Relaxed structures from a DFT study of N2O adsorbed on Ru(0001) precovered with 1.3 PhEt per nm²

They can include metastable forms and reference structures, such as a clean host or a free molecule. Learned potentials proposed many of the starting structures, and made any amorphous part.

A slab (C16H20N2ORu100), relaxed in rev-vdW-DF2 with the first 50 atoms held:
139
Lattice="13.5531 0 0 -6.7765 11.7373 0 0 0 27.5" pbc="T T F"
Ru 0 1.565 6
Ru 2.711 1.565 6
Ru 5.421 1.565 6
Ru 8.132 1.565 6
Ru 10.842 1.565 6
Ru -1.355 3.912 6
Ru 1.355 3.912 6
Ru 4.066 3.912 6
Ru 6.777 3.912 6
Ru 9.487 3.912 6
Ru -2.711 6.26 6
Ru 0 6.26 6
Ru 2.711 6.26 6
Ru 5.421 6.26 6
Ru 8.132 6.26 6
Ru -4.066 8.607 6
Ru -1.355 8.607 6
Ru 1.355 8.607 6
Ru 4.066 8.607 6
Ru 6.776 8.607 6
Ru -5.421 10.955 6
Ru -2.711 10.955 6
Ru 0 10.955 6
Ru 2.711 10.955 6
Ru 5.421 10.955 6
Ru 1.355 0.782 8.138
Ru 4.066 0.782 8.138
Ru 6.777 0.782 8.138
Ru 9.487 0.782 8.138
Ru 12.198 0.782 8.138
Ru 0 3.13 8.138
Ru 2.711 3.13 8.138
Ru 5.421 3.13 8.138
Ru 8.132 3.13 8.138
Ru 10.843 3.13 8.138
Ru -1.355 5.477 8.138
Ru 1.355 5.477 8.138
Ru 4.066 5.477 8.138
Ru 6.777 5.477 8.138
Ru 9.487 5.477 8.138
Ru -2.711 7.825 8.138
Ru 0 7.825 8.138
Ru 2.711 7.825 8.138
Ru 5.421 7.825 8.138
Ru 8.132 7.825 8.138
Ru -4.066 10.172 8.138
Ru -1.355 10.172 8.138
Ru 1.355 10.172 8.138
Ru 4.066 10.172 8.138
Ru 6.777 10.172 8.138
Ru 6.776 8.605 10.242
Ru -0.001 10.956 10.245
Ru 0 1.567 10.265
Ru 2.71 1.567 10.286
Ru 5.422 1.562 10.279
Ru 8.134 1.561 10.278
Ru 10.845 1.566 10.285
Ru -1.352 3.911 10.273
Ru 1.352 3.911 10.273
Ru 4.065 3.915 10.283
Ru 6.777 3.913 10.276
Ru 9.489 3.914 10.281
Ru -2.712 6.26 10.266
Ru 0.001 6.254 10.282
Ru 2.713 6.26 10.267
Ru 5.428 6.263 10.275
Ru 8.128 6.261 10.276
Ru -4.062 8.609 10.261
Ru -1.35 8.6 10.276
Ru 1.352 8.601 10.277
Ru 4.068 8.606 10.265
Ru -5.416 10.953 10.273
Ru -2.706 10.958 10.291
Ru 2.708 10.959 10.29
Ru 5.419 10.95 10.278
Ru 1.365 0.813 12.33
Ru 12.189 0.814 12.33
Ru 0.003 3.125 12.342
Ru 2.713 3.129 12.341
Ru 10.844 3.133 12.342
Ru 5.404 3.171 12.332
Ru 8.148 3.176 12.331
Ru -1.362 5.481 12.34
Ru 1.358 5.476 12.337
Ru 4.034 5.453 12.332
Ru 9.522 5.455 12.331
Ru -2.701 7.785 12.322
Ru 0.002 7.765 12.345
Ru 2.697 7.787 12.323
Ru -4.061 10.184 12.333
Ru 4.066 10.183 12.34
Ru 4.017 0.809 12.357
Ru 6.782 0.832 12.409
Ru 9.54 0.805 12.354
Ru 6.779 5.435 12.352
Ru 5.382 7.799 12.412
Ru 8.166 7.808 12.371
Ru -1.379 10.148 12.368
Ru 1.38 10.151 12.367
Ru 6.782 10.205 12.366
C 5.53 0.043 14.429
C 7.991 0.053 14.436
C 6.691 7.142 14.432
C 5.463 9.277 14.429
C 5.421 7.831 14.548
C 7.955 7.844 14.517
C 7.941 9.284 14.493
C -0.008 9.63 14.496
C 6.704 10.017 14.515
C -1.261 10.334 14.515
C 1.242 10.343 14.514
C 6.758 0.802 14.551
H 4.598 0.569 14.703
H 8.918 0.585 14.714
H 6.698 6.073 14.71
H 4.547 9.823 14.713
H -0.005 8.573 14.794
H -4.699 9.816 14.793
H 5.868 2.714 14.949
H 8.817 7.323 14.942
H -2.137 9.839 14.941
H 6.69 11.029 14.928
H 7.639 2.714 14.967
H 4.212 6.112 14.991
H 3.325 7.637 14.979
H 2.116 9.859 14.954
C 6.751 2.127 15.276
C 4.284 7.175 15.296
C 6.734 1.96 16.802
C 4.448 7.279 16.818
H 5.843 1.404 17.129
H 5.381 6.796 17.145
H 4.485 8.33 17.143
H 7.624 1.413 17.15
H 6.722 2.941 17.299
H 3.608 6.791 17.334
O 7.629 6.277 18.751
N 7.682 5.318 19.454
N 7.728 4.398 20.116
